Relaxed surfaces of Sr2Ca3V3O13 (P-3)

Miller indices refer to the conventional cell with roughly a = 9.7 Å, c = 7.2 Å. A slab's termination, or an adsorbate's site, needn't be the most stable one. Unless it was free, the lattice is the bulk crystal's, which may come from another functional.

A (0001) slab (12 Ca, 52 O, 8 Sr and 12 V atoms), relaxed in r2SCAN+U with the first 50 atoms held:
84
Lattice="9.7596 0 0 -4.8798 8.4521 0 0 0 29.8751" pbc="T T F"
O -0.747 2.991 9.67
O 2.663 6.31 9.67
O -1.916 7.604 9.67
Sr 0 5.635 10.025
Sr 4.88 2.817 10.183
O 6.796 0.848 10.538
O 2.217 2.142 10.538
O 5.627 5.461 10.538
O 0 0 10.866
Ca -1.159 2.044 11.791
Ca 3.689 6.427 11.791
Ca -2.53 8.433 11.791
V 6.087 0.201 11.941
V 2.011 3.079 11.941
O 0.559 3.973 11.865
V 6.541 5.171 11.941
O -1.718 5.981 11.865
O 1.159 6.949 11.865
O 4.532 0.943 12.077
O 6.677 3.453 12.077
O 3.43 4.056 12.077
O 7.117 0.687 13.197
O 1.917 1.945 13.197
O 5.606 5.82 13.197
Sr 0 5.635 13.615
Sr 4.88 2.817 13.759
O -0.726 2.633 14.177
O 2.963 6.507 14.177
O -2.237 7.765 14.177
O 1.449 4.396 15.297
O -1.797 4.999 15.297
O 0.348 7.509 15.297
V -1.662 3.281 15.433
V 2.869 5.373 15.433
V -1.208 8.251 15.433
O 3.72 1.503 15.508
O 6.598 2.471 15.508
O 4.321 4.479 15.508
Ca 7.41 0.019 15.583
Ca 1.191 2.026 15.583
Ca 6.038 6.408 15.583
O 0 0 16.508
O -0.747 2.991 16.836
O 2.663 6.31 16.836
O -1.916 7.604 16.836
Sr 0 5.635 17.191
Sr 4.88 2.817 17.349
O 6.796 0.848 17.704
O 2.217 2.142 17.704
O 5.627 5.461 17.704
Sr -0.04 5.651 6.596
O -0.583 2.74 7.005
O 2.822 6.605 7.01
O -2.188 7.549 6.995
O 1.457 4.417 8.086
O -1.818 4.976 8.112
O 0.343 7.527 8.113
V -1.648 3.236 8.224
V 2.892 5.419 8.215
V -1.249 8.249 8.221
O 3.511 1.477 8.252
O 6.709 2.305 8.27
O 4.395 4.658 8.268
Ca 1.166 2.073 8.532
Ca -3.685 6.413 8.534
Ca 2.526 8.435 8.538
O 0.004 0.003 9.347
O 0.012 0.004 18.027
Ca 2.389 0.029 18.846
Ca 8.557 2.031 18.835
Ca 3.711 6.421 18.836
V 1.979 3.054 19.144
O 0.46 3.781 19.113
O -1.852 6.146 19.128
O 1.33 6.966 19.084
V 6.144 0.196 19.158
O 3.386 4.089 19.239
V 6.509 5.206 19.159
O 4.565 0.954 19.303
O 6.672 3.464 19.277
O 7.177 0.806 20.347
O 2.13 1.905 20.381
O 5.428 5.679 20.377
Sr 4.812 2.88 20.78

A (0001) slab (12 Ca, 52 O, 8 Sr and 12 V atoms), relaxed in r2SCAN+U with the first 25 atoms held:
84
Lattice="9.7596 0 0 -4.8798 8.4521 0 0 0 29.8751" pbc="T T F"
Sr -0.04 5.651 6.595
O -0.583 2.74 7.004
O 2.822 6.605 7.01
O -2.188 7.549 6.995
O 1.457 4.417 8.085
O -1.818 4.976 8.112
O 0.343 7.527 8.112
V -1.648 3.236 8.223
V 2.892 5.419 8.215
V -1.249 8.249 8.22
O 3.511 1.477 8.252
O 6.709 2.305 8.27
O 4.395 4.658 8.267
Ca 1.166 2.073 8.532
Ca -3.685 6.413 8.534
Ca 2.526 8.435 8.538
O 0.004 0.003 9.346
O -0.747 2.991 9.669
O 2.663 6.31 9.669
O -1.916 7.604 9.669
Sr 0 5.635 10.025
Sr 4.88 2.817 10.182
O 6.796 0.848 10.538
O 2.217 2.142 10.538
O 5.627 5.461 10.538
O 0.003 0.001 10.871
Ca -1.163 2.06 11.772
Ca 3.676 6.416 11.772
Ca -2.517 8.428 11.774
V 6.082 0.209 11.945
V 2.021 3.08 11.946
O 0.582 3.986 11.868
V 6.537 5.165 11.946
O -1.717 5.958 11.872
O 1.136 6.962 11.868
O 4.533 0.965 12.074
O 6.659 3.446 12.072
O 3.448 4.044 12.072
O 7.114 0.691 13.201
O 1.926 1.947 13.204
O 5.603 5.815 13.203
Sr 0.003 5.632 13.643
Sr 4.878 2.819 13.766
O -0.728 2.68 14.144
O 2.922 6.476 14.144
O -2.207 7.751 14.164
O 1.451 4.368 15.299
O -1.817 5.014 15.297
O 0.37 7.524 15.28
V -1.653 3.31 15.414
V 2.842 5.365 15.419
V -1.185 8.232 15.424
O 3.725 1.487 15.522
O 6.611 2.484 15.51
O 4.31 4.49 15.519
Ca 7.392 0.018 15.565
Ca 1.201 2.037 15.569
Ca 6.048 6.391 15.58
O -4.871 8.449 16.483
O -0.711 3.025 16.804
O 2.616 6.331 16.804
O -1.883 7.552 16.825
Sr 4.89 2.815 17.326
Sr -0.014 5.632 17.523
O 6.803 0.826 17.704
O 2.18 2.122 17.722
O 5.636 5.489 17.728
O -4.873 8.449 18.005
Ca 2.383 0.013 18.808
Ca 8.57 2.028 18.783
Ca 3.702 6.418 18.79
V 6.158 0.217 19.175
V 1.987 3.027 19.165
O 0.452 3.745 19.194
O 3.379 4.075 19.212
V 6.488 5.204 19.189
O -1.874 6.166 19.22
O 1.374 6.976 19.175
O 4.57 0.943 19.282
O 6.673 3.47 19.251
O 7.157 0.887 20.355
O 2.192 1.889 20.399
O 5.382 5.621 20.399
Sr 4.815 2.871 20.772

A (0001) slab with H added as an adsorbate (12 Ca, 1 H, 52 O, 8 Sr and 12 V atoms, net moment 1 μB), relaxed in r2SCAN+U with the first 25 atoms held:
85
Lattice="9.7596 0 0 -4.8798 8.4521 0 0 0 29.8751" pbc="T T F"
Sr -0.04 5.651 6.595
O -0.583 2.74 7.004
O 2.822 6.605 7.01
O -2.188 7.549 6.995
O 1.457 4.417 8.085
O -1.818 4.976 8.112
O 0.343 7.527 8.112
V -1.648 3.236 8.223
V 2.892 5.419 8.215
V -1.249 8.249 8.22
O 3.511 1.477 8.252
O 6.709 2.305 8.27
O 4.395 4.658 8.267
Ca 1.166 2.073 8.532
Ca -3.685 6.413 8.534
Ca 2.526 8.435 8.538
O 0.004 0.003 9.346
O -0.747 2.991 9.669
O 2.663 6.31 9.669
O -1.916 7.604 9.669
Sr 0 5.635 10.025
Sr 4.88 2.817 10.182
O 6.796 0.848 10.538
O 2.217 2.142 10.538
O 5.627 5.461 10.538
O 0.006 0.002 10.872
Ca -1.169 2.057 11.766
Ca 3.674 6.421 11.771
Ca -2.519 8.429 11.779
V 6.082 0.208 11.947
V 2.025 3.084 11.941
O 0.583 3.985 11.86
O -1.723 5.969 11.89
O 1.136 6.961 11.86
V 6.533 5.167 11.952
O 4.531 0.963 12.08
O 6.652 3.447 12.081
O 3.452 4.049 12.061
O 7.119 0.682 13.2
O 1.949 1.957 13.206
O 5.594 5.814 13.206
Sr 0.027 5.624 13.636
Sr 4.852 2.819 13.776
O -0.722 2.687 14.111
O 2.898 6.45 14.128
O -2.279 7.788 14.222
O 0.345 7.532 15.238
O 1.454 4.342 15.292
O -1.801 5.024 15.284
V -1.649 3.315 15.378
V 2.834 5.354 15.413
Ca 1.198 2.014 15.546
O 6.615 2.493 15.482
O 4.314 4.5 15.542
V -1.201 8.234 15.451
Ca 7.349 0.026 15.615
O 3.72 1.489 15.558
Ca 6.047 6.37 15.591
O 4.894 8.412 16.497
O -0.709 3.016 16.766
O 2.57 6.338 16.78
O -1.837 7.539 16.879
Sr 4.951 2.77 17.347
Sr -0.042 5.609 17.509
O 6.776 0.855 17.729
O 2.104 2.073 17.737
O 5.68 5.432 17.752
O 4.902 8.403 18.018
Ca 8.556 1.965 18.704
Ca 3.704 6.414 18.719
Ca 2.394 0.018 18.841
V 1.925 3.04 19.135
O 3.301 4.11 19.122
V 6.08 0.128 19.221
O 0.386 3.738 19.168
V 6.48 5.173 19.246
O 1.387 6.892 19.189
O -1.9 6.158 19.3
O 4.556 1.006 19.389
O 6.659 3.442 19.353
O 7.441 0.777 20.438
O 2.178 1.983 20.436
O 5.314 5.583 20.42
Sr 4.626 3.016 20.789
H 7.545 0.299 21.264

A (0001) slab with H added as an adsorbate (12 Ca, 1 H, 52 O, 8 Sr and 12 V atoms, net moment 1 μB), relaxed in r2SCAN+U with the first 25 atoms held:
85
Lattice="9.7596 0 0 -4.8798 8.4521 0 0 0 29.8751" pbc="T T F"
Sr -0.04 5.651 6.595
O -0.583 2.74 7.004
O 2.822 6.605 7.01
O -2.188 7.549 6.995
O 1.457 4.417 8.085
O -1.818 4.976 8.112
O 0.343 7.527 8.112
V -1.648 3.236 8.223
V 2.892 5.419 8.215
V -1.249 8.249 8.22
O 3.511 1.477 8.252
O 6.709 2.305 8.27
O 4.395 4.658 8.267
Ca 1.166 2.073 8.532
Ca -3.685 6.413 8.534
Ca 2.526 8.435 8.538
O 0.004 0.003 9.346
O -0.747 2.991 9.669
O 2.663 6.31 9.669
O -1.916 7.604 9.669
Sr 0 5.635 10.025
Sr 4.88 2.817 10.182
O 6.796 0.848 10.538
O 2.217 2.142 10.538
O 5.627 5.461 10.538
O 0.002 0 10.874
Ca -1.155 2.077 11.787
Ca 3.664 6.401 11.783
Ca -2.503 8.421 11.784
V 6.063 0.219 11.935
V 2.034 3.087 11.94
O 0.614 4.016 11.877
V 6.546 5.146 11.932
O -1.704 5.919 11.874
O 1.095 6.977 11.878
O 4.522 0.989 12.044
O 6.66 3.427 12.037
O 3.472 4.036 12.059
O 7.076 0.715 13.211
O 1.927 1.952 13.203
O 5.616 5.779 13.208
Sr -0.002 5.641 13.736
Sr 4.911 2.82 13.753
O -0.717 2.893 14.126
O 2.756 6.399 14.111
O -2.006 7.637 14.119
O 0.009 0.008 15.492
Ca 7.341 0.045 15.512
O 3.741 1.489 15.484
Ca 1.262 2.094 15.513
O 6.636 2.495 15.511
V -1.606 3.298 15.507
O 4.309 4.5 15.485
V 2.854 5.41 15.48
Ca 6.082 6.344 15.505
V -1.208 8.225 15.492
O 1.434 4.441 15.553
O -1.733 5.013 15.588
O 0.338 7.469 15.586
O -0.664 2.776 16.823
O 2.826 6.466 16.814
O -2.138 7.699 16.812
Sr 4.884 2.84 17.284
Sr 0.039 5.653 17.602
O 6.988 0.804 17.775
O 2.131 2.059 17.775
O 5.6 5.642 17.757
H 0.063 0.088 17.851
O 0.036 0.039 18.819
Ca 2.432 0.018 18.981
Ca -1.172 2.109 18.984
Ca 3.698 6.408 18.962
O 4.583 0.939 19.086
O 6.706 3.51 19.071
O 3.416 4.078 19.096
V 6.179 0.262 19.177
V 2.04 3.025 19.182
V 6.494 5.232 19.154
O -1.851 6.179 19.229
O 0.506 3.761 19.261
O 1.417 7.019 19.264
O 6.915 1.084 20.47
O 2.385 1.979 20.474
O 5.428 5.469 20.453
Sr 4.908 2.844 20.726

A (0001) slab with H added as an adsorbate (12 Ca, 1 H, 52 O, 8 Sr and 12 V atoms, net moment 1 μB), relaxed in r2SCAN+U with the first 25 atoms held:
85
Lattice="9.7596 0 0 -4.8798 8.4521 0 0 0 29.8751" pbc="T T F"
Sr -0.04 5.651 6.595
O -0.583 2.74 7.004
O 2.822 6.605 7.01
O -2.188 7.549 6.995
O 1.457 4.417 8.085
O -1.818 4.976 8.112
O 0.343 7.527 8.112
V -1.648 3.236 8.223
V 2.892 5.419 8.215
V -1.249 8.249 8.22
O 3.511 1.477 8.252
O 6.709 2.305 8.27
O 4.395 4.658 8.267
Ca 1.166 2.073 8.532
Ca -3.685 6.413 8.534
Ca 2.526 8.435 8.538
O 0.004 0.003 9.346
O -0.747 2.991 9.669
O 2.663 6.31 9.669
O -1.916 7.604 9.669
Sr 0 5.635 10.025
Sr 4.88 2.817 10.182
O 6.796 0.848 10.538
O 2.217 2.142 10.538
O 5.627 5.461 10.538
O 0.002 0.001 10.874
Ca -1.161 2.075 11.784
Ca 3.662 6.406 11.783
Ca -2.502 8.421 11.782
V 6.064 0.216 11.934
V 2.034 3.09 11.937
O 0.613 4.017 11.877
V 6.542 5.145 11.934
O -1.705 5.913 11.875
O 1.092 6.974 11.876
O 4.523 0.986 12.046
O 6.65 3.425 12.042
O 3.47 4.041 12.051
O 7.084 0.703 13.206
O 1.938 1.962 13.208
O 5.611 5.784 13.207
Sr -0.001 5.636 13.738
Sr 4.889 2.819 13.752
O -0.721 2.891 14.122
O 2.74 6.383 14.114
O -2.009 7.635 14.118
O 0.002 0.005 15.509
Ca 7.337 0.039 15.507
O 3.73 1.479 15.492
Ca 1.247 2.087 15.518
O 6.623 2.486 15.498
V -1.621 3.291 15.499
O 4.301 4.493 15.488
V 2.846 5.406 15.491
Ca 6.064 6.339 15.51
V -1.215 8.216 15.495
O 1.422 4.442 15.585
O -1.748 5.006 15.585
O 0.331 7.463 15.587
O -0.689 2.766 16.82
O 2.851 6.478 16.81
O -2.143 7.676 16.813
Sr 4.883 2.825 17.281
Sr 0.003 5.636 17.605
O 6.968 0.8 17.77
O 2.088 2.028 17.771
O 5.591 5.636 17.768
H 0.004 0.008 17.875
O 0.005 0.006 18.844
Ca -1.191 2.085 18.98
Ca 3.677 6.386 18.975
Ca -2.477 8.451 18.974
O 4.561 0.921 19.072
O 6.694 3.497 19.074
O 3.398 4.054 19.074
V 6.158 0.247 19.167
V 2.017 3.007 19.171
V 6.475 5.216 19.168
O 0.486 3.748 19.26
O -1.875 6.169 19.252
O 1.401 7.002 19.251
O 6.888 1.068 20.463
O 2.364 1.964 20.465
O 5.398 5.44 20.462
Sr 4.885 2.822 20.72

A (0001) slab with H added as an adsorbate (12 Ca, 1 H, 52 O, 8 Sr and 12 V atoms, net moment 1 μB), relaxed in r2SCAN+U with the first 25 atoms held:
85
Lattice="9.7596 0 0 -4.8798 8.4521 0 0 0 29.8751" pbc="T T F"
Sr -0.04 5.651 6.595
O -0.583 2.74 7.004
O 2.822 6.605 7.01
O -2.188 7.549 6.995
O 1.457 4.417 8.085
O -1.818 4.976 8.112
O 0.343 7.527 8.112
V -1.648 3.236 8.223
V 2.892 5.419 8.215
V -1.249 8.249 8.22
O 3.511 1.477 8.252
O 6.709 2.305 8.27
O 4.395 4.658 8.267
Ca 1.166 2.073 8.532
Ca -3.685 6.413 8.534
Ca 2.526 8.435 8.538
O 0.004 0.003 9.346
O -0.747 2.991 9.669
O 2.663 6.31 9.669
O -1.916 7.604 9.669
Sr 0 5.635 10.025
Sr 4.88 2.817 10.182
O 6.796 0.848 10.538
O 2.217 2.142 10.538
O 5.627 5.461 10.538
O -4.874 8.444 10.871
Ca -1.142 2.056 11.773
O 0.589 3.999 11.848
Ca 3.676 6.41 11.784
Ca -2.509 8.442 11.757
V 2.013 3.076 11.949
V 6.552 5.144 11.927
O -1.711 5.946 11.853
O 1.152 6.969 11.904
V 6.095 0.222 11.962
O 6.678 3.428 12.022
O 4.549 0.986 12.096
O 3.444 4.038 12.096
O 7.135 0.716 13.209
O 1.858 1.928 13.186
O 5.623 5.729 13.22
Sr -0.037 5.608 13.642
Sr 4.937 2.882 13.774
O -0.759 2.817 14.115
O -2.158 7.722 14.077
O 3.032 6.546 14.223
O 1.489 4.407 15.232
O 0.391 7.528 15.275
V -1.165 8.254 15.339
O 3.74 1.508 15.444
O -1.787 5.052 15.428
V -1.641 3.337 15.457
V 2.864 5.399 15.454
Ca 6.043 6.413 15.539
Ca 7.402 0.058 15.619
Ca 1.236 2.087 15.586
O 6.624 2.503 15.553
O 4.318 4.505 15.58
O 4.86 8.425 16.384
O -1.897 7.611 16.732
O -0.651 2.949 16.783
O 2.565 6.306 16.881
Sr 4.807 2.788 17.361
Sr 0.008 5.802 17.47
O 2.253 2.187 17.712
O 5.626 5.619 17.742
O 6.716 0.876 17.793
O 9.692 0.011 17.899
Ca 2.252 0.073 18.641
Ca -1.089 2.039 18.796
Ca 3.69 6.367 18.845
O 6.867 3.594 19.121
O 0.463 4.013 19.112
V 6.581 5.309 19.124
V 1.912 3.161 19.181
O -1.83 6.326 19.152
V 6.113 0.32 19.297
O 1.425 7.091 19.338
O 4.509 1.013 19.441
O 3.461 3.985 19.439
O 1.236 1.565 20.132
O 5.533 5.592 20.433
O 7.066 1.133 20.459
Sr 5.258 3.023 20.801
H 1.116 1.638 21.081

A (0001) slab with H added as an adsorbate (12 Ca, 1 H, 52 O, 8 Sr and 12 V atoms, net moment 1 μB), relaxed in r2SCAN+U with the first 25 atoms held:
85
Lattice="9.7596 0 0 -4.8798 8.4521 0 0 0 29.8751" pbc="T T F"
Sr -0.04 5.651 6.595
O -0.583 2.74 7.004
O 2.822 6.605 7.01
O -2.188 7.549 6.995
O 1.457 4.417 8.085
O -1.818 4.976 8.112
O 0.343 7.527 8.112
V -1.648 3.236 8.223
V 2.892 5.419 8.215
V -1.249 8.249 8.22
O 3.511 1.477 8.252
O 6.709 2.305 8.27
O 4.395 4.658 8.267
Ca 1.166 2.073 8.532
Ca -3.685 6.413 8.534
Ca 2.526 8.435 8.538
O 0.004 0.003 9.346
O -0.747 2.991 9.669
O 2.663 6.31 9.669
O -1.916 7.604 9.669
Sr 0 5.635 10.025
Sr 4.88 2.817 10.182
O 6.796 0.848 10.538
O 2.217 2.142 10.538
O 5.627 5.461 10.538
O 0.006 0.005 10.872
Ca -1.171 2.06 11.766
Ca 3.68 6.423 11.77
Ca -2.518 8.426 11.783
V 6.082 0.206 11.944
V 2.027 3.087 11.939
O 0.582 3.983 11.862
O -1.723 5.967 11.887
O 1.136 6.96 11.857
V 6.53 5.167 11.955
O 4.532 0.959 12.08
O 6.648 3.446 12.085
O 3.451 4.054 12.055
O 7.125 0.676 13.195
O 1.961 1.969 13.213
O 5.594 5.817 13.205
Sr 0.022 5.622 13.628
Sr 4.845 2.816 13.774
O -0.725 2.677 14.118
O 2.891 6.448 14.132
O -2.259 7.781 14.216
O -1.791 5.015 15.29
O 0.349 7.512 15.253
V -1.661 3.303 15.384
O 1.431 4.383 15.353
V 2.842 5.367 15.432
O 6.599 2.49 15.486
O 4.309 4.492 15.534
V -1.197 8.23 15.451
Ca 7.376 0.012 15.553
O 3.723 1.483 15.565
Ca 1.192 2.026 15.553
Ca 6.05 6.367 15.663
O -4.85 8.447 16.463
O -0.735 2.995 16.774
O 2.643 6.361 16.798
O -1.844 7.528 16.875
Sr 4.919 2.84 17.36
Sr -0.015 5.614 17.375
O 6.704 0.786 17.665
O 2.122 2.142 17.722
O 5.712 5.481 17.794
O -0.001 0.003 17.983
Ca 8.507 1.982 18.746
Ca 2.38 0.075 18.803
Ca 3.738 6.439 18.81
V 1.9 3.082 19.138
O 1.234 6.907 19.105
V 6.135 0.149 19.162
O 0.351 3.779 19.169
O 3.273 4.142 19.171
O 6.576 3.328 19.297
V 6.468 5.1 19.349
O 4.579 0.926 19.418
O -1.765 6.278 19.413
H -1.079 6.106 20.068
O 7.332 0.617 20.248
O 2.148 1.974 20.397
O 5.314 5.503 20.555
Sr 4.622 2.951 20.817
